Relaxed structures from a DFT study of Ti(CH3C(CH2)CH3)CpCl2 adsorbed on Al-terminated γ-TiAl(110)

They can include metastable forms and reference structures, such as a clean host or a free molecule. Learned potentials proposed many of the starting structures, and made any amorphous part.

A slab (Al64C9Cl2H13Ti49, net moment 1.5 μB), relaxed in rev-vdW-DF2 with the first 64 atoms held:
137
Lattice="13.8647 0 0 -4.3372 13.1689 0 0 0 27.5" pbc="T T F"
Al 5.795 0.823 6
Al 12.727 0.823 6
Al 3.519 2.469 6
Al 10.452 2.469 6
Al 1.244 4.115 6
Al 8.177 4.115 6
Al -1.031 5.761 6
Al 5.901 5.761 6
Al 3.626 7.407 6
Al 10.559 7.407 6
Al 1.351 9.054 6
Al 8.283 9.054 6
Al -0.924 10.7 6
Al 6.008 10.7 6
Al -3.2 12.346 6
Al 3.733 12.346 6
Ti 3.466 0 7.404
Ti 10.399 0 7.404
Ti 1.191 1.646 7.404
Ti 8.123 1.646 7.404
Ti -1.084 3.292 7.404
Ti 5.848 3.292 7.404
Ti 3.573 4.938 7.404
Ti 10.505 4.938 7.404
Ti 1.298 6.584 7.404
Ti 8.23 6.584 7.404
Ti -0.978 8.23 7.404
Ti 5.955 8.23 7.404
Ti -3.253 9.877 7.404
Ti 3.679 9.877 7.404
Ti 1.404 11.523 7.404
Ti 8.337 11.523 7.404
Al 5.795 0.823 8.808
Al 12.727 0.823 8.808
Al 3.519 2.469 8.808
Al 10.452 2.469 8.808
Al 1.244 4.115 8.808
Al 8.177 4.115 8.808
Al -1.031 5.761 8.808
Al 5.901 5.761 8.808
Al 3.626 7.407 8.808
Al 10.559 7.407 8.808
Al 1.351 9.054 8.808
Al 8.283 9.054 8.808
Al -0.924 10.7 8.808
Al 6.008 10.7 8.808
Al -3.2 12.346 8.808
Al 3.733 12.346 8.808
Ti 3.466 0 10.212
Ti 10.399 0 10.212
Ti 1.191 1.646 10.212
Ti 8.123 1.646 10.212
Ti -1.084 3.292 10.212
Ti 5.848 3.292 10.212
Ti 3.573 4.938 10.212
Ti 10.505 4.938 10.212
Ti 1.298 6.584 10.212
Ti 8.23 6.584 10.212
Ti -0.978 8.23 10.212
Ti 5.955 8.23 10.212
Ti -3.253 9.877 10.212
Ti 3.679 9.877 10.212
Ti 1.404 11.523 10.212
Ti 8.337 11.523 10.212
Al 5.796 0.817 11.622
Al 12.725 0.828 11.623
Al 3.514 2.463 11.627
Al 10.445 2.473 11.629
Al 1.238 4.115 11.623
Al 8.166 4.115 11.636
Al -1.037 5.767 11.629
Al 5.897 5.753 11.641
Al 3.631 7.398 11.634
Al 10.555 7.417 11.636
Al 1.357 9.049 11.628
Al 8.29 9.06 11.642
Al -0.918 10.7 11.621
Al 6.018 10.697 11.634
Al 3.738 12.341 11.628
Al -3.196 12.354 11.628
Ti 3.465 0.001 13.041
Ti 1.189 1.649 13.048
Ti 8.116 1.641 13.045
Ti 12.767 3.302 13.033
Ti 1.299 6.583 13.042
Ti -0.976 8.238 13.044
Ti 3.695 9.865 13.05
Ti 1.418 11.513 13.033
Ti 6.063 13.167 13.042
Ti 5.814 3.258 13.065
Ti 3.555 4.9 13.062
Ti 10.491 4.948 13.053
Ti 8.223 6.589 13.067
Ti 5.966 8.222 13.065
Ti -3.23 9.921 13.066
Ti 8.367 11.551 13.063
Al 5.798 0.796 14.347
Al 12.717 0.84 14.338
Al 1.224 4.117 14.341
Al -0.898 10.702 14.344
Al 10.443 2.472 14.36
Al 8.158 4.107 14.367
Al 5.884 5.734 14.377
Al -1.037 5.768 14.36
Al 3.628 7.389 14.366
Al 10.56 7.428 14.367
Al 1.361 9.048 14.36
Al 8.304 9.079 14.377
Al 6.026 10.703 14.366
Al 3.741 12.338 14.36
Al 3.483 2.428 14.501
Al -3.173 12.398 14.509
H -0.433 2.675 16.726
Cl -2.996 12.297 16.943
Cl 3.615 2.371 16.976
H -0.117 11.875 17.262
C -0.09 2.45 17.736
H 5.185 0.088 17.855
Ti 1.883 1.17 18.101
H 12.763 0.51 18.186
H 1.298 4.149 18.173
C 0.311 12.349 18.162
C 13.418 1.316 18.508
C 0.82 3.229 18.5
H 1.047 11.631 18.568
H -1.838 10.777 18.926
C -0.733 12.622 19.206
H 4.2 1.477 19.613
C 0.246 1.383 19.745
C 1.03 2.576 19.743
C -1.453 11.414 19.735
C 3.481 0.68 19.815
H -0.738 10.802 20.313
H -2.284 11.681 20.402
H 0.187 0.655 20.551
H 1.667 2.929 20.55
H 2.899 0.768 20.734

A slab (Al64C9Cl2H13Ti49), relaxed in rev-vdW-DF2 with the first 64 atoms held:
137
Lattice="13.8647 0 0 -4.3372 13.1689 0 0 0 27.5" pbc="T T F"
Al 5.795 0.823 6
Al 12.727 0.823 6
Al 3.519 2.469 6
Al 10.452 2.469 6
Al 1.244 4.115 6
Al 8.177 4.115 6
Al -1.031 5.761 6
Al 5.901 5.761 6
Al 3.626 7.407 6
Al 10.559 7.407 6
Al 1.351 9.054 6
Al 8.283 9.054 6
Al -0.924 10.7 6
Al 6.008 10.7 6
Al -3.2 12.346 6
Al 3.733 12.346 6
Ti 3.466 0 7.404
Ti 10.399 0 7.404
Ti 1.191 1.646 7.404
Ti 8.123 1.646 7.404
Ti -1.084 3.292 7.404
Ti 5.848 3.292 7.404
Ti 3.573 4.938 7.404
Ti 10.505 4.938 7.404
Ti 1.298 6.584 7.404
Ti 8.23 6.584 7.404
Ti -0.978 8.23 7.404
Ti 5.955 8.23 7.404
Ti -3.253 9.877 7.404
Ti 3.679 9.877 7.404
Ti 1.404 11.523 7.404
Ti 8.337 11.523 7.404
Al 5.795 0.823 8.808
Al 12.727 0.823 8.808
Al 3.519 2.469 8.808
Al 10.452 2.469 8.808
Al 1.244 4.115 8.808
Al 8.177 4.115 8.808
Al -1.031 5.761 8.808
Al 5.901 5.761 8.808
Al 3.626 7.407 8.808
Al 10.559 7.407 8.808
Al 1.351 9.054 8.808
Al 8.283 9.054 8.808
Al -0.924 10.7 8.808
Al 6.008 10.7 8.808
Al -3.2 12.346 8.808
Al 3.733 12.346 8.808
Ti 3.466 0 10.212
Ti 10.399 0 10.212
Ti 1.191 1.646 10.212
Ti 8.123 1.646 10.212
Ti -1.084 3.292 10.212
Ti 5.848 3.292 10.212
Ti 3.573 4.938 10.212
Ti 10.505 4.938 10.212
Ti 1.298 6.584 10.212
Ti 8.23 6.584 10.212
Ti -0.978 8.23 10.212
Ti 5.955 8.23 10.212
Ti -3.253 9.877 10.212
Ti 3.679 9.877 10.212
Ti 1.404 11.523 10.212
Ti 8.337 11.523 10.212
Al 5.8 0.818 11.627
Al 12.735 0.832 11.648
Al 3.527 2.467 11.621
Al 10.466 2.464 11.636
Al 1.251 4.125 11.636
Al 8.183 4.109 11.625
Al -1.037 5.768 11.617
Al 5.906 5.757 11.619
Al 3.624 7.407 11.623
Al 10.55 7.41 11.628
Al 1.344 9.058 11.619
Al 8.273 9.052 11.635
Al -0.932 10.706 11.628
Al 6.002 10.69 11.64
Al 3.736 12.336 11.634
Al -3.206 12.357 11.639
Ti 3.463 0.002 13.043
Ti 8.139 1.634 13.047
Ti 5.863 3.287 13.034
Ti 10.503 4.928 13.037
Ti 3.593 4.953 13.019
Ti 1.303 6.609 13.017
Ti 8.221 6.579 13.042
Ti -0.991 8.243 13.035
Ti 1.405 11.521 13.043
Ti 1.218 1.696 13.088
Ti -1.043 3.33 13.082
Ti 5.923 8.2 13.063
Ti 3.662 9.842 13.061
Ti 10.596 9.885 13.051
Ti 8.322 11.52 13.067
Ti 6.068 13.152 13.065
Al 3.553 2.46 14.336
Al -1.059 5.785 14.318
Al 1.328 9.051 14.342
Al 5.805 0.816 14.358
Al 12.742 0.84 14.38
Al 10.47 2.468 14.365
Al 8.184 4.105 14.362
Al 5.905 5.737 14.352
Al 10.544 7.409 14.357
Al 8.263 9.041 14.37
Al -0.933 10.707 14.362
Al 5.984 10.665 14.384
Al 3.732 12.327 14.369
Al -3.203 12.363 14.368
Al 3.58 7.347 14.547
Al 1.265 4.138 14.591
H 1.268 5.816 16.331
H 2.79 4.825 16.449
C 1.687 4.803 16.547
Cl 3.676 7.346 16.929
H -0.554 3.029 17.079
H 1.652 2.04 17.476
H -0.933 4.711 17.473
H -0.697 6.943 17.564
H 1.189 8.841 17.648
C -0.32 3.853 17.782
C 1.171 4.128 17.761
C 1.95 2.875 18.141
H 3.038 3.005 18.053
Ti 2.131 5.989 18.409
C 0.01 7.094 18.378
C 0.993 8.108 18.427
H -0.656 3.528 18.779
H 1.731 2.568 19.175
C 0.123 6.31 19.562
C 1.727 7.958 19.63
Cl 3.804 5.19 19.672
H -0.508 5.473 19.839
H 2.586 8.552 19.932
C 1.178 6.856 20.339
H 1.535 6.471 21.29

A slab (Al64C9Cl2H13Ti49), relaxed in rev-vdW-DF2 with the first 64 atoms held:
137
Lattice="13.8647 0 0 -4.3372 13.1689 0 0 0 27.5" pbc="T T F"
Al 5.795 0.823 6
Al 12.727 0.823 6
Al 3.519 2.469 6
Al 10.452 2.469 6
Al 1.244 4.115 6
Al 8.177 4.115 6
Al -1.031 5.761 6
Al 5.901 5.761 6
Al 3.626 7.407 6
Al 10.559 7.407 6
Al 1.351 9.054 6
Al 8.283 9.054 6
Al -0.924 10.7 6
Al 6.008 10.7 6
Al -3.2 12.346 6
Al 3.733 12.346 6
Ti 3.466 0 7.404
Ti 10.399 0 7.404
Ti 1.191 1.646 7.404
Ti 8.123 1.646 7.404
Ti -1.084 3.292 7.404
Ti 5.848 3.292 7.404
Ti 3.573 4.938 7.404
Ti 10.505 4.938 7.404
Ti 1.298 6.584 7.404
Ti 8.23 6.584 7.404
Ti -0.978 8.23 7.404
Ti 5.955 8.23 7.404
Ti -3.253 9.877 7.404
Ti 3.679 9.877 7.404
Ti 1.404 11.523 7.404
Ti 8.337 11.523 7.404
Al 5.795 0.823 8.808
Al 12.727 0.823 8.808
Al 3.519 2.469 8.808
Al 10.452 2.469 8.808
Al 1.244 4.115 8.808
Al 8.177 4.115 8.808
Al -1.031 5.761 8.808
Al 5.901 5.761 8.808
Al 3.626 7.407 8.808
Al 10.559 7.407 8.808
Al 1.351 9.054 8.808
Al 8.283 9.054 8.808
Al -0.924 10.7 8.808
Al 6.008 10.7 8.808
Al -3.2 12.346 8.808
Al 3.733 12.346 8.808
Ti 3.466 0 10.212
Ti 10.399 0 10.212
Ti 1.191 1.646 10.212
Ti 8.123 1.646 10.212
Ti -1.084 3.292 10.212
Ti 5.848 3.292 10.212
Ti 3.573 4.938 10.212
Ti 10.505 4.938 10.212
Ti 1.298 6.584 10.212
Ti 8.23 6.584 10.212
Ti -0.978 8.23 10.212
Ti 5.955 8.23 10.212
Ti -3.253 9.877 10.212
Ti 3.679 9.877 10.212
Ti 1.404 11.523 10.212
Ti 8.337 11.523 10.212
Al 5.806 0.822 11.634
Al 12.732 0.819 11.621
Al 3.527 2.466 11.626
Al 10.452 2.469 11.623
Al 1.249 4.109 11.614
Al 8.17 4.12 11.619
Al -1.039 5.753 11.636
Al 5.893 5.767 11.627
Al 3.613 7.41 11.638
Al 10.551 7.412 11.622
Al 1.344 9.043 11.648
Al 8.279 9.062 11.629
Al -0.916 10.688 11.637
Al 6.007 10.71 11.636
Al -3.191 12.34 11.626
Al 3.741 12.354 11.64
Ti 1.203 1.633 13.026
Ti 5.852 3.293 13.042
Ti 12.772 3.267 13.011
Ti 3.57 4.94 13.039
Ti 10.482 4.927 13.017
Ti 8.213 6.592 13.037
Ti -3.246 9.881 13.044
Ti 8.342 11.536 13.049
Ti -0.853 13.158 13.046
Ti 10.42 0.038 13.066
Ti 8.153 1.673 13.061
Ti 1.255 6.542 13.084
Ti -1.003 8.182 13.088
Ti 5.94 8.242 13.05
Ti 3.677 9.891 13.067
Ti 1.423 11.522 13.065
Al 1.268 4.082 14.319
Al 8.17 4.138 14.348
Al 10.526 7.419 14.335
Al 5.814 0.832 14.368
Al 12.758 0.841 14.367
Al 3.528 2.46 14.357
Al 5.889 5.767 14.36
Al 3.607 7.403 14.366
Al 1.339 9.034 14.38
Al 8.275 9.066 14.357
Al -0.917 10.684 14.367
Al 6.014 10.721 14.37
Al -3.185 12.346 14.365
Al 3.758 12.377 14.383
Al 10.492 2.529 14.53
Al -1.049 5.742 14.585
H -1.178 3.971 16.21
C -1.448 5.006 16.525
H 11.314 5.119 16.519
Cl 10.379 2.518 16.934
H 1.172 6.277 17.174
H 1.141 4.504 17.367
H -0.923 7.644 17.439
C -0.775 5.514 17.742
C 0.744 5.447 17.771
Cl -0.128 2.102 17.96
C -1.278 6.882 18.161
H 11.487 6.944 18.174
Ti 12.13 3.659 18.32
H 1.126 5.553 18.8
H -0.902 7.181 19.151
H 9.362 3.086 19.553
H 10.242 5.623 19.669
C 10.343 3.402 19.894
C 10.811 4.739 19.944
H 11.371 1.462 20.302
C 11.397 2.548 20.291
C 12.163 4.718 20.396
C 12.519 3.362 20.608
H -1.071 5.581 20.581
H -0.369 3.001 20.917

A slab (Al64C9Cl2H13Ti49), relaxed in rev-vdW-DF2 with the first 64 atoms held:
137
Lattice="13.8647 0 0 -4.3372 13.1689 0 0 0 27.5" pbc="T T F"
Al 5.795 0.823 6
Al 12.727 0.823 6
Al 3.519 2.469 6
Al 10.452 2.469 6
Al 1.244 4.115 6
Al 8.177 4.115 6
Al -1.031 5.761 6
Al 5.901 5.761 6
Al 3.626 7.407 6
Al 10.559 7.407 6
Al 1.351 9.054 6
Al 8.283 9.054 6
Al -0.924 10.7 6
Al 6.008 10.7 6
Al -3.2 12.346 6
Al 3.733 12.346 6
Ti 3.466 0 7.404
Ti 10.399 0 7.404
Ti 1.191 1.646 7.404
Ti 8.123 1.646 7.404
Ti -1.084 3.292 7.404
Ti 5.848 3.292 7.404
Ti 3.573 4.938 7.404
Ti 10.505 4.938 7.404
Ti 1.298 6.584 7.404
Ti 8.23 6.584 7.404
Ti -0.978 8.23 7.404
Ti 5.955 8.23 7.404
Ti -3.253 9.877 7.404
Ti 3.679 9.877 7.404
Ti 1.404 11.523 7.404
Ti 8.337 11.523 7.404
Al 5.795 0.823 8.808
Al 12.727 0.823 8.808
Al 3.519 2.469 8.808
Al 10.452 2.469 8.808
Al 1.244 4.115 8.808
Al 8.177 4.115 8.808
Al -1.031 5.761 8.808
Al 5.901 5.761 8.808
Al 3.626 7.407 8.808
Al 10.559 7.407 8.808
Al 1.351 9.054 8.808
Al 8.283 9.054 8.808
Al -0.924 10.7 8.808
Al 6.008 10.7 8.808
Al -3.2 12.346 8.808
Al 3.733 12.346 8.808
Ti 3.466 0 10.212
Ti 10.399 0 10.212
Ti 1.191 1.646 10.212
Ti 8.123 1.646 10.212
Ti -1.084 3.292 10.212
Ti 5.848 3.292 10.212
Ti 3.573 4.938 10.212
Ti 10.505 4.938 10.212
Ti 1.298 6.584 10.212
Ti 8.23 6.584 10.212
Ti -0.978 8.23 10.212
Ti 5.955 8.23 10.212
Ti -3.253 9.877 10.212
Ti 3.679 9.877 10.212
Ti 1.404 11.523 10.212
Ti 8.337 11.523 10.212
Al 5.787 0.814 11.635
Al 12.72 0.829 11.627
Al 3.511 2.473 11.621
Al 10.439 2.472 11.637
Al 1.24 4.123 11.628
Al 8.17 4.105 11.648
Al 5.91 5.75 11.637
Al -1.033 5.772 11.636
Al 3.635 7.402 11.626
Al 10.566 7.417 11.641
Al 1.356 9.05 11.621
Al 8.295 9.053 11.634
Al -0.924 10.7 11.622
Al 6.016 10.696 11.626
Al 3.738 12.339 11.616
Al -3.206 12.351 11.619
Ti 10.396 0.002 13.039
Ti 1.174 1.654 13.037
Ti 3.58 4.942 13.042
Ti 1.302 6.595 13.046
Ti 5.973 8.22 13.047
Ti 3.692 9.863 13.031
Ti 1.398 11.498 13.014
Ti 8.341 11.524 13.043
Ti -0.893 13.157 13.017
Ti 8.082 1.604 13.083
Ti 5.823 3.243 13.085
Ti 12.766 3.304 13.05
Ti 10.503 4.953 13.067
Ti 8.248 6.584 13.066
Ti -0.957 8.269 13.065
Ti -3.222 9.906 13.063
Al 3.487 2.482 14.331
Al 3.757 12.315 14.322
Al -3.204 12.37 14.348
Al 12.716 0.829 14.361
Al 10.433 2.466 14.366
Al 1.236 4.128 14.357
Al 8.165 4.095 14.38
Al 5.909 5.745 14.367
Al -1.026 5.783 14.37
Al 3.639 7.405 14.364
Al 10.584 7.44 14.383
Al 1.378 9.065 14.36
Al 8.303 9.062 14.368
Al 6.019 10.692 14.357
Al -0.878 10.765 14.539
Al 5.776 0.797 14.578
H 1.298 12.234 16.291
C 5.386 0.121 16.54
H 4.283 0.263 16.511
Cl -0.943 10.756 16.927
H 8.091 1.194 17.143
H 6.201 2.775 17.226
H 3.536 12.622 17.471
C 6.071 0.683 17.726
C 7.574 0.46 17.794
H 4.645 2.337 17.949
C 5.725 2.135 17.995
Ti 0.56 12.145 18.412
Cl 2.129 10.542 18.62
H 7.952 0.606 18.819
H 6.102 2.475 18.972
H -2.463 12.044 19.032
H 3.002 1.309 19.052
C 3.396 0.424 19.544
C -1.546 12.314 19.548
C 4.613 0.341 20.283
C -0.709 11.429 20.27
H -0.87 10.362 20.403
H 5.29 1.161 20.497
C 0.41 12.172 20.736
H 1.249 11.769 21.297
